Relaxed point defects in BiCs3O3 (P213)

Each is one defect in a periodic cell, named by the atoms that it adds and removes. Nearby atoms may have rearranged, and its site needn't be the most stable one. Unless it was free, the lattice is the bulk crystal's, which may come from another functional.

One O vacancy (Bi8Cs24O23, charge +2), loosely relaxed in r2SCAN+rVV10:
55
Lattice="9.1257 9.1257 0 9.1257 0 -9.1257 0 9.1257 -9.1257" pbc="T T T"
Bi 10.938 11.187 -16.122
O 7.326 8.783 -15.906
Bi 16.086 15.859 -15.868
O 14.04 15.876 -15.493
O 11.42 10.84 -14.22
Cs 13.417 13.437 -13.914
O 15.871 11.861 -13.375
Cs 8.793 9.331 -13.336
Cs 9.387 13.435 -13.335
O 9.472 6.889 -11.793
Cs 6.612 6.623 -11.642
Bi 11.522 6.958 -11.488
O 11.891 14.038 -11.49
Bi 11.516 16.084 -11.511
O 15.529 9.461 -11.389
O 6.419 9.463 -11.335
Bi 6.755 11.509 -11.27
Bi 15.861 11.508 -11.321
Cs 11.614 11.222 -11.131
O 8.779 2.345 -10.967
O 8.809 11.478 -10.966
Cs 9.323 4.897 -9.451
O 2.37 7.334 -9.47
O 11.516 7.242 -9.431
Cs 8.858 8.836 -9.419
Cs 9.403 14.006 -9.408
Cs 13.397 4.919 -8.862
Cs 4.871 8.845 -8.873
Cs 13.992 8.88 -8.867
Cs 4.266 4.863 -8.827
O 6.826 6.518 -8.811
O 6.851 15.51 -8.782
O 13.358 11.362 -7.303
Cs 6.959 2.491 -7.027
O 11.031 4.055 -6.98
Bi 11.32 11.271 -6.952
Cs 7.408 11.661 -6.967
O 10.879 13.291 -6.9
Bi 6.944 6.823 -6.765
O 7.198 8.887 -6.797
Cs 2.067 6.985 -6.629
Cs 11.24 7.126 -6.627
O 4.916 6.821 -6.366
O 11.349 10.91 -4.917
Cs 4.865 0.288 -4.836
Cs 4.295 4.299 -4.832
Cs 4.919 9.369 -4.789
Cs 8.869 9.356 -4.258
O 6.801 2.759 -4.18
Cs 0.323 4.29 -4.223
O 9.471 6.865 -2.726
Cs 6.613 6.603 -2.494
O 2.767 4.92 -2.32
Cs 2.476 2.077 -2.146
Cs 8.787 8.781 -0.351

One Bi vacancy (Bi7Cs24O24, charge -3), loosely relaxed in r2SCAN+rVV10:
55
Lattice="9.1257 9.1257 0 9.1257 0 -9.1257 0 9.1257 -9.1257" pbc="T T T"
O 7.348 8.799 -15.941
Bi 16.08 15.886 -15.858
O 14.043 15.997 -15.567
Cs 12.422 12.412 -14.962
O 11.471 10.056 -13.6
Cs 8.824 9.448 -13.389
O 15.997 11.802 -13.338
Cs 9.346 13.415 -13.263
O 9.469 6.913 -11.961
Cs 6.595 6.601 -11.66
Bi 11.529 7.038 -11.646
Bi 11.519 16.078 -11.491
O 11.797 14.039 -11.381
O 6.294 9.469 -11.34
O 15.555 9.467 -11.28
Bi 15.888 11.52 -11.299
Bi 6.605 11.529 -11.214
Cs 11.606 11.103 -11.145
O 8.801 2.307 -10.908
O 8.62 11.48 -10.695
O 11.481 7.559 -9.632
O 2.303 7.344 -9.453
Cs 8.785 8.786 -9.465
Cs 9.442 4.862 -9.429
Cs 9.448 13.977 -9.319
Cs 13.414 4.995 -8.902
Cs 4.248 4.908 -8.788
O 6.909 6.294 -8.787
Cs 4.86 8.823 -8.81
Cs 13.977 8.934 -8.797
O 6.967 15.557 -8.786
O 4.665 11.47 -8.201
O 13.409 11.445 -7.247
Cs 7.112 11.607 -7.142
Cs 7.31 2.643 -6.993
Bi 11.364 11.359 -6.893
O 10.064 4.651 -6.787
O 7.554 8.617 -6.77
O 10.999 13.402 -6.817
Bi 7.037 6.602 -6.727
Cs 11.099 7.106 -6.645
Cs 2.13 7.311 -6.482
O 4.972 6.782 -6.369
Cs 4.907 0.34 -4.874
Cs 4.337 4.337 -4.792
Cs 4.995 9.344 -4.835
O 11.442 11.007 -4.848
Cs 8.938 9.453 -4.277
O 6.781 2.76 -4.153
Cs 0.342 4.25 -4.22
O 9.467 6.971 -2.703
Cs 6.668 6.669 -2.455
O 2.76 4.974 -2.343
Cs 2.644 2.134 -1.814
Cs 8.889 8.89 -0.237

One Bi vacancy (Bi7Cs24O24, charge -2, atomic moments summing to 0.9 μB), loosely relaxed in r2SCAN+rVV10:
55
Lattice="9.1257 9.1257 0 9.1257 0 -9.1257 0 9.1257 -9.1257" pbc="T T T"
O 7.33 8.812 -15.924
Bi 16.053 15.9 -15.864
O 14.01 16.038 -15.629
Cs 12.159 12.317 -15.185
O 11.467 10.044 -13.719
Cs 8.836 9.431 -13.395
O 16.063 11.781 -13.353
Cs 9.313 13.456 -13.198
O 9.482 6.924 -11.913
Cs 6.609 6.597 -11.665
Bi 11.536 7.019 -11.583
Bi 11.518 16.058 -11.468
O 6.355 9.447 -11.341
O 15.568 9.477 -11.291
Bi 15.91 11.527 -11.317
O 11.752 14.014 -11.34
Cs 11.637 11.147 -11.163
Bi 6.67 11.498 -11.213
O 8.82 2.324 -10.9
O 8.7 11.469 -10.779
O 11.491 7.475 -9.556
Cs 8.819 8.798 -9.457
Cs 9.411 4.878 -9.449
O 2.315 7.332 -9.432
Cs 9.437 13.978 -9.295
Cs 13.466 4.999 -8.907
Cs 4.263 4.907 -8.778
O 6.918 6.335 -8.797
Cs 4.876 8.796 -8.832
Cs 13.98 8.96 -8.821
O 6.963 15.576 -8.793
O 4.624 11.404 -8.004
O 13.409 11.441 -7.239
Cs 7.198 11.605 -7.064
Cs 7.245 2.607 -6.981
Bi 11.367 11.359 -6.886
O 9.996 4.625 -6.797
O 7.528 8.665 -6.777
O 11.002 13.398 -6.809
Bi 7.035 6.647 -6.742
Cs 11.158 7.167 -6.642
Cs 2.139 7.277 -6.501
O 4.985 6.791 -6.362
Cs 4.908 0.339 -4.852
Cs 5.009 9.394 -4.872
Cs 4.335 4.348 -4.789
O 11.437 10.999 -4.843
Cs 8.941 9.433 -4.264
Cs 0.35 4.282 -4.224
O 6.767 2.777 -4.13
O 9.465 6.974 -2.678
Cs 6.652 6.699 -2.471
O 2.774 4.962 -2.326
Cs 2.589 2.129 -1.892
Cs 8.887 8.886 -0.228

One interstitial O atom (Bi8Cs24O25, charge -2), loosely relaxed in r2SCAN+rVV10:
57
Lattice="9.1257 9.1257 0 9.1257 0 -9.1257 0 9.1257 -9.1257" pbc="T T T"
O 11.356 11.281 -18.104
O 7.296 8.813 -15.974
O 13.422 11.377 -16
Bi 11.314 11.294 -15.94
Bi 16.083 15.893 -15.86
O 14.052 15.98 -15.468
Cs 13.383 13.431 -13.878
O 11.461 11.031 -13.607
Cs 8.952 9.506 -13.42
O 15.895 11.888 -13.393
Cs 9.501 13.377 -13.301
O 9.508 6.945 -11.963
Cs 6.678 6.673 -11.602
Bi 11.538 7.021 -11.529
O 6.348 9.491 -11.364
O 11.865 14.09 -11.373
Bi 11.547 16.127 -11.436
O 15.515 9.543 -11.295
Bi 6.697 11.534 -11.296
Bi 15.879 11.585 -11.35
O 8.797 2.383 -11.179
Cs 11.667 11.24 -11.019
O 8.72 11.486 -10.863
O 11.439 7.253 -9.47
Cs 8.816 8.806 -9.452
Cs 9.578 4.621 -9.397
O 2.333 7.257 -9.386
Cs 9.393 14.029 -9.372
Cs 13.998 8.813 -8.862
Cs 13.267 4.633 -8.794
Cs 4.323 4.931 -8.842
O 6.952 6.354 -8.793
Cs 4.639 9.12 -8.81
O 6.862 15.448 -8.75
O 13.406 11.388 -7.363
Bi 11.332 11.327 -7.174
Cs 7.129 2.524 -7.05
Cs 7.027 11.658 -7.042
O 7.314 8.824 -6.883
O 11.007 13.364 -6.9
Bi 6.95 6.791 -6.768
O 10.951 4.254 -6.712
Cs 11.203 7.043 -6.625
Cs 2.072 7.1 -6.588
O 4.897 6.829 -6.449
O 11.239 10.706 -5.226
Cs 4.87 0.33 -4.922
Cs 4.33 4.324 -4.941
Cs 4.802 9.452 -4.762
Cs 0.326 4.277 -4.315
Cs 8.809 9.398 -4.322
O 6.789 2.759 -4.217
O 9.515 6.978 -2.704
O 2.811 4.993 -2.501
Cs 2.648 2.083 -2.399
Cs 6.7 6.723 -2.401
Cs 9.11 9.156 -0.245

One interstitial O atom (Bi8Cs24O25, charge -1, atomic moments summing to 0.8 μB), loosely relaxed in r2SCAN+rVV10:
57
Lattice="9.1257 9.1257 0 9.1257 0 -9.1257 0 9.1257 -9.1257" pbc="T T T"
O 10.984 10.883 -17.887
O 13.495 11.526 -16.132
O 7.319 8.825 -15.965
Bi 11.428 11.438 -15.899
Bi 16.097 15.911 -15.877
O 14.061 16.004 -15.508
Cs 13.503 13.557 -13.897
O 11.355 10.826 -13.79
Cs 8.831 9.405 -13.403
O 15.901 11.921 -13.401
Cs 9.437 13.394 -13.339
O 9.478 6.902 -11.871
Cs 6.667 6.661 -11.542
Bi 11.521 7.009 -11.521
O 11.853 14.011 -11.46
Bi 11.547 16.06 -11.503
O 15.507 9.535 -11.378
Bi 15.877 11.58 -11.361
O 6.344 9.495 -11.312
Bi 6.716 11.536 -11.278
O 8.793 2.387 -11.16
Cs 11.633 11.205 -11.089
O 8.752 11.468 -10.904
O 2.366 7.192 -9.459
O 11.48 7.325 -9.471
Cs 9.543 4.677 -9.377
Cs 8.818 8.81 -9.423
Cs 9.4 14.008 -9.395
Cs 14.016 8.881 -8.879
Cs 4.316 4.901 -8.843
Cs 13.372 4.853 -8.815
O 6.972 6.344 -8.76
Cs 4.676 9.035 -8.795
O 6.876 15.495 -8.776
O 13.405 11.396 -7.349
Cs 7.142 2.518 -7.059
Bi 11.343 11.342 -7.096
Cs 7.128 11.662 -7.059
O 10.996 13.381 -6.924
O 7.314 8.814 -6.835
O 11.028 4.372 -6.73
Bi 6.956 6.775 -6.736
Cs 2.066 7.139 -6.652
Cs 11.211 7.155 -6.628
O 4.902 6.835 -6.438
O 11.316 10.857 -5.096
Cs 4.867 0.346 -4.878
Cs 4.302 4.319 -4.89
Cs 4.894 9.458 -4.842
Cs 0.34 4.288 -4.299
Cs 8.863 9.417 -4.303
O 6.781 2.74 -4.201
O 9.508 6.918 -2.757
Cs 6.675 6.706 -2.458
O 2.806 4.981 -2.397
Cs 2.581 2.091 -2.229
Cs 8.951 8.969 -0.324

One interstitial Cs atom (Bi8Cs25O24, charge +1), loosely relaxed in r2SCAN+rVV10:
57
Lattice="9.1257 9.1257 0 9.1257 0 -9.1257 0 9.1257 -9.1257" pbc="T T T"
Bi 11.311 11.223 -16.189
O 7.3 8.725 -15.915
Bi 15.905 15.847 -15.906
O 13.841 16.034 -15.659
O 11.274 10.927 -14.145
Cs 13.304 13.434 -14.071
Cs 8.917 9.305 -13.421
Cs 9.531 13.371 -13.398
O 15.746 11.923 -13.334
Bi 11.434 6.8 -11.99
O 9.367 6.665 -11.828
Cs 6.543 6.582 -11.647
O 6.472 9.43 -11.36
O 15.424 9.492 -11.401
Bi 6.836 11.47 -11.362
O 11.903 14.047 -11.37
Cs 11.688 11.133 -11.254
Bi 15.717 11.533 -11.301
Bi 11.662 16.088 -11.265
O 11.932 5.042 -10.967
O 8.858 11.433 -10.976
O 17.774 11.419 -11.024
O 11.738 8.283 -10.599
Cs 8.842 8.788 -9.559
Cs 9.092 4.608 -9.535
Cs 9.415 13.892 -9.363
O 2.22 7.198 -9.257
Cs 4.777 13.423 -9.006
Cs 14.073 9.072 -8.9
O 6.847 6.33 -8.788
Cs 4.879 8.76 -8.828
O 6.825 15.514 -8.827
Cs 4.277 4.779 -8.742
Cs 11.613 6.587 -8.428
O 4.257 11.225 -7.281
O 10.965 4.142 -7.1
O 13.407 11.408 -7.119
Cs 7.165 2.471 -7.028
Cs 7.127 11.442 -6.996
Bi 11.351 11.222 -6.94
O 7.362 8.7 -6.811
O 10.896 13.231 -6.775
Bi 7.006 6.661 -6.747
Cs 2.043 6.977 -6.613
O 4.977 6.693 -6.3
Cs 11.107 7.673 -5.365
O 11.276 10.679 -4.925
Cs 5.022 0.352 -4.842
Cs 4.321 4.221 -4.787
Cs 4.721 9.348 -4.848
O 6.905 2.695 -4.276
Cs 9.257 13.312 -4.341
Cs 8.521 9.505 -4.182
O 9.691 7.067 -2.829
Cs 6.632 6.661 -2.519
Cs 2.377 2.059 -2.101
Cs 8.807 8.793 -0.28

One interstitial Cs atom (Bi8Cs25O24, charge +2, atomic moments summing to 0.9 μB), loosely relaxed in r2SCAN+rVV10:
57
Lattice="9.1257 9.1257 0 9.1257 0 -9.1257 0 9.1257 -9.1257" pbc="T T T"
Bi 11.316 11.237 -16.186
O 7.3 8.721 -15.911
Bi 15.903 15.843 -15.9
O 13.838 16.013 -15.657
O 11.266 10.941 -14.15
Cs 13.31 13.431 -14.067
Cs 8.903 9.314 -13.423
Cs 9.521 13.383 -13.391
O 15.737 11.92 -13.34
Bi 11.424 6.804 -11.982
O 9.368 6.675 -11.837
Cs 6.532 6.575 -11.649
O 6.482 9.427 -11.361
O 15.412 9.494 -11.4
Bi 6.844 11.467 -11.366
O 11.924 14.054 -11.384
Bi 15.71 11.534 -11.303
Bi 11.654 16.09 -11.251
Cs 11.692 11.146 -11.244
O 11.94 5.052 -10.99
O 8.865 11.439 -10.978
O 17.767 11.421 -11.028
O 11.749 8.28 -10.593
Cs 9.083 4.61 -9.552
Cs 8.836 8.797 -9.55
Cs 9.416 13.894 -9.357
O 2.23 7.208 -9.244
Cs 4.789 13.421 -9.024
Cs 14.089 9.073 -8.887
O 6.852 6.331 -8.781
Cs 4.891 8.758 -8.827
O 6.834 15.502 -8.817
Cs 4.28 4.768 -8.737
Cs 11.62 6.59 -8.424
O 4.25 11.222 -7.292
O 10.956 4.149 -7.133
O 13.404 11.399 -7.124
Cs 7.154 2.48 -7.033
Cs 7.143 11.448 -6.993
Bi 11.349 11.215 -6.942
O 7.351 8.7 -6.805
O 10.896 13.224 -6.783
Bi 7.001 6.666 -6.743
Cs 2.042 6.958 -6.603
O 4.978 6.688 -6.289
Cs 11.112 7.681 -5.361
O 11.277 10.675 -4.927
Cs 5.025 0.354 -4.845
Cs 4.316 4.203 -4.787
Cs 4.733 9.353 -4.841
O 6.908 2.701 -4.277
Cs 9.251 13.296 -4.345
Cs 8.517 9.505 -4.176
O 9.693 7.068 -2.818
Cs 6.634 6.663 -2.515
Cs 2.363 2.034 -2.115
Cs 8.799 8.8 -0.281

O in place of one Cs atom (Bi8Cs23O25, charge +1), loosely relaxed in r2SCAN+rVV10:
56
Lattice="9.1257 9.1257 0 9.1257 0 -9.1257 0 9.1257 -9.1257" pbc="T T T"
Bi 11.228 11.187 -16.141
O 7.285 8.714 -15.904
Bi 16.147 15.828 -15.796
O 13.931 15.946 -15.496
O 11.248 10.708 -14.14
O 13.578 15.614 -14.149
Cs 8.817 9.324 -13.356
O 16.072 11.692 -13.371
Cs 9.523 13.315 -13.393
O 9.503 6.867 -11.86
Cs 6.528 6.559 -11.683
Bi 11.536 6.913 -11.463
Bi 11.511 16.012 -11.532
O 6.41 9.501 -11.381
Cs 11.768 11.214 -11.368
O 15.457 9.439 -11.288
Bi 6.797 11.533 -11.289
Bi 15.879 11.474 -11.338
O 11.766 13.996 -11.282
O 8.847 11.438 -10.999
O 8.774 2.257 -10.878
Cs 9.297 4.833 -9.484
O 2.353 7.427 -9.529
O 11.461 7.245 -9.419
Cs 8.84 8.819 -9.429
Cs 9.418 13.9 -9.41
Cs 4.896 8.824 -8.923
Cs 4.291 4.839 -8.803
O 6.868 6.381 -8.766
Cs 13.911 8.864 -8.832
Cs 13.292 4.807 -8.733
O 6.836 15.432 -8.652
O 4.105 11.255 -7.487
O 13.354 11.361 -7.282
Cs 7.103 2.514 -7.034
O 10.673 4.048 -7.027
Cs 6.924 11.69 -7.016
Bi 11.308 11.314 -6.941
O 10.944 13.358 -6.906
O 7.291 8.792 -6.809
Bi 6.944 6.753 -6.732
Cs 11.031 6.88 -6.561
Cs 2.122 7.087 -6.639
O 4.91 6.799 -6.354
Cs 4.866 9.475 -4.894
O 11.359 10.987 -4.896
Cs 4.844 0.386 -4.823
Cs 4.291 4.309 -4.815
Cs 8.879 9.393 -4.34
O 6.797 2.807 -4.196
Cs 0.333 4.238 -4.246
O 9.472 6.889 -2.783
Cs 6.613 6.602 -2.484
O 2.765 4.873 -2.291
Cs 2.504 2.03 -2.018
Cs 8.808 8.788 -0.326

O in place of one Cs atom (Bi8Cs23O25, charge -1), loosely relaxed in r2SCAN+rVV10:
56
Lattice="9.1257 9.1257 0 9.1257 0 -9.1257 0 9.1257 -9.1257" pbc="T T T"
Bi 11.225 11.16 -16.18
O 7.372 8.733 -15.996
Bi 16.114 15.814 -15.931
O 14.097 15.944 -15.618
O 11.292 10.729 -14.15
Cs 9.549 13.272 -13.468
Cs 8.846 9.282 -13.437
O 16.076 11.682 -13.434
O 12.551 17.173 -12.207
O 9.511 6.825 -11.902
Cs 6.434 6.602 -11.785
Bi 11.542 6.904 -11.485
O 15.463 9.43 -11.366
O 6.562 9.467 -11.403
Cs 11.77 11.146 -11.383
Bi 15.88 11.469 -11.4
O 11.872 13.944 -11.371
Bi 6.865 11.505 -11.332
Bi 11.326 15.886 -11.29
O 8.782 2.251 -10.961
O 8.919 11.444 -11.016
Cs 9.353 4.809 -9.47
Cs 8.87 8.776 -9.454
O 11.447 7.197 -9.433
O 2.179 7.245 -9.318
Cs 9.318 13.795 -9.305
Cs 4.839 8.772 -9.036
Cs 13.912 8.801 -8.859
O 6.915 15.441 -8.852
Cs 4.317 4.82 -8.79
Cs 13.331 4.778 -8.757
O 6.86 6.373 -8.83
O 4.115 11.166 -7.533
O 13.37 11.36 -7.377
Cs 7.115 2.449 -7.082
Cs 6.86 11.671 -7.054
O 10.801 4.063 -7.014
Bi 11.325 11.306 -7.009
O 7.254 8.806 -6.882
O 10.992 13.355 -6.949
Bi 6.971 6.756 -6.793
Cs 2.101 7.047 -6.508
O 4.937 6.75 -6.374
Cs 11.372 6.831 -6.385
O 11.384 11.014 -4.972
Cs 4.925 0.324 -4.924
Cs 4.861 9.46 -4.947
Cs 4.334 4.234 -4.838
Cs 8.923 9.383 -4.41
Cs 0.33 4.222 -4.279
O 6.888 2.782 -4.243
O 9.42 6.862 -2.859
Cs 6.55 6.599 -2.526
O 2.814 4.869 -2.362
Cs 2.533 1.932 -2.12
Cs 8.739 8.819 -0.333

O in place of one Cs atom (Bi8Cs23O25, charge -3), loosely relaxed in r2SCAN+rVV10:
56
Lattice="9.1257 9.1257 0 9.1257 0 -9.1257 0 9.1257 -9.1257" pbc="T T T"
Bi 11.418 11.409 -16
O 7.372 8.79 -15.915
Bi 16.098 15.885 -15.852
O 14.039 15.978 -15.648
O 11.451 10.993 -13.973
Cs 4.988 9.15 -13.602
Cs 13.657 13.732 -13.639
Cs 8.941 9.537 -13.468
O 16.048 11.791 -13.393
Cs 9.524 13.538 -13.387
O 9.784 6.957 -12.221
Bi 11.741 6.958 -11.566
Bi 11.7 16.07 -11.482
O 4.786 6.896 -11.395
Bi 6.849 11.953 -11.353
O 11.66 13.96 -11.442
O 15.518 9.554 -11.304
Bi 15.979 11.572 -11.333
Cs 11.572 11.173 -11.089
O 8.894 2.296 -10.982
O 8.784 11.302 -11.021
O 5.749 10.281 -10.934
Cs 7.486 7.754 -10.532
O 11.524 7.195 -9.521
Cs 9.466 14.001 -9.457
Cs 9.585 4.802 -9.434
O 2.309 7.225 -9.394
Cs 4.446 4.987 -9.048
Cs 13.496 4.865 -8.802
Cs 14.001 8.867 -8.84
O 6.967 15.535 -8.766
Cs 4.654 8.828 -8.729
O 7.201 5.808 -8.257
O 13.328 11.389 -7.485
O 4.326 11.448 -7.217
Cs 7.193 11.468 -7.233
Cs 7.03 2.537 -7.116
Bi 11.33 11.233 -6.978
O 7.282 8.719 -6.885
O 11.07 4.323 -6.848
O 10.863 13.248 -6.85
Cs 11.171 7.157 -6.726
Cs 2.065 6.94 -6.589
Bi 6.964 6.725 -6.43
O 4.882 6.795 -6.303
Cs 4.331 4.192 -4.949
O 11.532 10.846 -4.948
Cs 4.938 9.532 -4.843
O 6.857 2.737 -4.309
Cs 8.985 9.329 -4.256
Cs 0.344 4.265 -4.233
O 9.305 6.897 -2.693
Cs 6.611 6.731 -2.475
O 2.92 4.897 -2.423
Cs 2.702 2.04 -2.104
Cs 8.933 8.782 -0.345

O in place of one Cs atom (Bi8Cs23O25, charge -2, atomic moments summing to 0.8 μB), loosely relaxed in r2SCAN+rVV10:
56
Lattice="9.1257 9.1257 0 9.1257 0 -9.1257 0 9.1257 -9.1257" pbc="T T T"
Bi 11.229 11.172 -16.227
O 7.4 8.724 -15.999
Bi 16.066 15.823 -15.922
O 14.043 16.018 -15.653
O 11.289 10.692 -14.211
O 16.075 11.7 -13.456
Cs 8.853 9.273 -13.441
Cs 9.596 13.297 -13.424
O 9.533 6.829 -11.906
Cs 6.348 6.613 -11.779
O 3.716 8.225 -11.809
Bi 11.564 6.916 -11.502
O 6.635 9.478 -11.387
O 15.409 9.462 -11.39
Cs 11.788 11.124 -11.398
Bi 15.859 11.492 -11.419
Bi 11.364 15.879 -11.422
Bi 6.896 11.515 -11.323
O 11.908 13.836 -11.296
O 8.757 2.264 -10.959
O 8.947 11.438 -11.028
Cs 9.336 4.81 -9.501
Cs 8.859 8.766 -9.466
O 11.457 7.208 -9.447
O 11.248 16.246 -9.366
Cs 9.363 13.842 -9.341
Cs 4.789 8.738 -9.051
Cs 13.918 8.833 -8.861
Cs 4.275 4.837 -8.804
Cs 13.345 4.787 -8.783
O 6.863 6.372 -8.828
O 6.881 15.439 -8.836
O 4.126 11.209 -7.555
O 13.358 11.361 -7.35
Cs 7.116 2.438 -7.074
Cs 6.897 11.639 -7.091
O 10.789 4.074 -7.035
Bi 11.312 11.297 -6.994
O 7.31 8.778 -6.856
O 10.971 13.338 -6.887
Bi 6.974 6.734 -6.788
Cs 2.078 7.059 -6.601
Cs 11.301 6.846 -6.464
O 4.946 6.76 -6.343
Cs 4.864 9.465 -4.984
O 11.369 10.969 -4.96
Cs 4.913 0.328 -4.874
Cs 4.328 4.234 -4.842
Cs 8.907 9.348 -4.364
Cs 0.331 4.22 -4.268
O 6.894 2.793 -4.238
O 9.263 6.847 -2.808
Cs 6.522 6.594 -2.539
O 2.822 4.879 -2.36
Cs 2.53 1.902 -2.102
Cs 8.774 8.766 -0.379

O in place of one Bi atom (Bi7Cs24O25, charge -1), loosely relaxed in r2SCAN+rVV10:
56
Lattice="9.1257 9.1257 0 9.1257 0 -9.1257 0 9.1257 -9.1257" pbc="T T T"
Cs 13.44 13.732 -17.948
O 7.284 8.742 -15.878
Bi 16.023 15.83 -15.898
O 13.981 15.925 -15.554
O 10.938 11.735 -15.478
Cs 13.342 13.228 -14.317
O 11.049 11.404 -14.037
Cs 8.875 9.439 -13.457
O 15.901 11.911 -13.327
Cs 9.207 13.521 -13.227
O 9.505 6.894 -11.923
Cs 6.646 6.562 -11.639
Bi 11.527 6.9 -11.465
Bi 11.499 16.122 -11.47
O 6.465 9.392 -11.415
O 15.45 9.504 -11.365
O 11.814 14.078 -11.429
Cs 11.585 11.295 -11.304
Bi 6.705 11.449 -11.268
Bi 15.815 11.541 -11.3
O 8.739 2.353 -10.925
O 8.751 11.463 -10.885
O 11.378 7.229 -9.425
O 2.271 7.329 -9.427
Cs 8.819 8.771 -9.43
Cs 9.373 14.015 -9.388
Cs 9.479 4.72 -9.317
Cs 13.901 8.839 -8.853
Cs 4.896 8.897 -8.898
Cs 4.281 4.891 -8.837
O 6.971 6.272 -8.774
O 6.855 15.585 -8.83
O 5.053 11.352 -7.677
O 13.445 11.397 -7.271
Cs 7.518 11.58 -7.082
Cs 7.22 2.493 -7.003
Bi 11.396 11.306 -6.962
O 11.005 13.345 -6.91
Bi 6.964 6.623 -6.725
O 7.507 8.614 -6.731
O 10.618 4.043 -6.575
Cs 11.154 6.948 -6.61
Cs 2.099 7.063 -6.621
O 4.919 6.824 -6.408
Cs 4.834 9.668 -5.27
Cs 4.874 0.277 -4.863
O 11.388 10.957 -4.914
Cs 4.317 4.286 -4.827
Cs 0.313 4.253 -4.254
O 6.755 2.692 -4.195
Cs 8.839 9.429 -4.249
O 9.448 7.009 -2.678
Cs 6.538 6.743 -2.512
O 2.701 4.846 -2.324
Cs 2.493 2.024 -2.036
Cs 8.809 8.882 -0.244

O in place of one Bi atom (Bi7Cs24O25, charge -3), loosely relaxed in r2SCAN+rVV10:
56
Lattice="9.1257 9.1257 0 9.1257 0 -9.1257 0 9.1257 -9.1257" pbc="T T T"
O 7.437 8.728 -15.932
Bi 16.104 15.835 -15.855
O 14.084 15.989 -15.484
Cs 12.658 12.589 -14.401
Cs 8.936 9.549 -13.376
O 15.92 11.739 -13.375
O 11.641 10.219 -13.292
Cs 9.28 13.303 -13.286
O 9.487 6.903 -11.949
Cs 6.618 6.617 -11.726
Bi 11.538 7 -11.591
O 11.812 13.991 -11.462
Bi 11.493 16.028 -11.536
O 6.315 9.406 -11.329
O 15.623 9.411 -11.274
Bi 15.869 11.479 -11.328
Bi 6.517 11.514 -11.131
O 8.792 2.334 -10.993
Cs 11.514 11.118 -10.833
O 8.552 11.482 -10.529
O 11.501 7.534 -9.578
O 2.33 7.275 -9.487
Cs 8.748 8.755 -9.503
Cs 9.38 13.994 -9.357
Cs 9.468 4.843 -9.348
O 5.375 11.509 -9.088
Cs 4.258 4.847 -8.835
O 6.875 6.289 -8.826
Cs 4.869 8.796 -8.835
Cs 14.054 8.891 -8.819
O 6.888 15.546 -8.781
Cs 13.254 4.88 -8.69
O 13.319 11.383 -7.326
Cs 7.306 11.557 -7.168
Cs 7.288 2.511 -7.058
O 10.159 3.474 -6.875
Bi 11.299 11.336 -6.892
Bi 7.009 6.604 -6.771
O 7.447 8.632 -6.806
O 10.942 13.382 -6.835
O 10.548 4.913 -6.721
Cs 2.129 7.152 -6.551
Cs 11.288 7.397 -6.616
O 4.962 6.698 -6.384
Cs 5.014 0.39 -4.852
O 11.406 10.956 -4.852
Cs 4.363 4.248 -4.783
Cs 4.968 9.23 -4.729
O 6.783 2.72 -4.298
Cs 8.875 9.39 -4.273
Cs 0.332 4.234 -4.196
O 9.433 6.91 -2.689
Cs 6.623 6.532 -2.421
O 2.746 4.939 -2.267
Cs 2.637 2.108 -1.919
Cs 8.906 8.883 -0.274

O in place of one Bi atom (Bi7Cs24O25, charge -5), loosely relaxed in r2SCAN+rVV10:
56
Lattice="9.1257 9.1257 0 9.1257 0 -9.1257 0 9.1257 -9.1257" pbc="T T T"
O 7.421 8.806 -16.022
O 11.458 13.424 -15.915
Bi 16.379 15.864 -15.885
O 14.478 15.756 -15.114
Cs 13.369 13.283 -14.014
Cs 9.476 13.574 -13.87
O 16.032 11.766 -13.404
Cs 8.777 9.408 -13.298
O 11.464 9.111 -12.724
O 9.434 6.799 -11.846
Bi 11.536 7.043 -11.695
Cs 6.669 6.497 -11.613
O 15.642 9.315 -11.477
O 11.849 14 -11.51
Bi 11.463 16.031 -11.547
O 6.349 9.348 -11.43
Bi 15.86 11.385 -11.382
Bi 6.615 11.443 -11.174
O 8.733 2.322 -10.845
Cs 11.442 10.982 -10.788
O 8.611 11.312 -10.439
O 11.594 7.666 -9.669
Cs 9.374 13.915 -9.468
O 11.361 16.363 -9.506
Cs 8.762 8.538 -9.296
O 5.447 11.43 -9.249
Cs 9.638 4.897 -9.054
Cs 4.817 8.725 -8.918
Cs 14.113 8.803 -8.938
Cs 13.406 4.806 -8.836
O 6.746 6.2 -8.773
O 6.92 15.557 -8.79
Cs 4.148 4.893 -8.734
O 13.302 11.274 -7.382
Cs 7.322 11.508 -7.268
Cs 7.051 2.558 -7.114
Bi 11.284 11.182 -6.891
O 10.846 13.209 -6.883
O 6.916 8.749 -6.845
Bi 6.847 6.649 -6.697
Cs 11.596 7.116 -6.702
O 9.014 6.684 -6.616
Cs 1.933 7.073 -6.484
O 4.521 6.823 -6.402
Cs 4.747 9.42 -4.977
Cs 5.018 0.311 -4.871
O 11.435 10.857 -4.851
Cs 4.309 4.281 -4.795
Cs 8.83 9.121 -4.569
O 6.875 2.651 -4.408
Cs 0.408 4.163 -4.09
O 9.414 6.829 -2.707
Cs 6.589 6.456 -2.545
O 2.744 4.756 -2.276
Cs 2.638 2.059 -1.92
Cs 8.875 8.831 -0.392
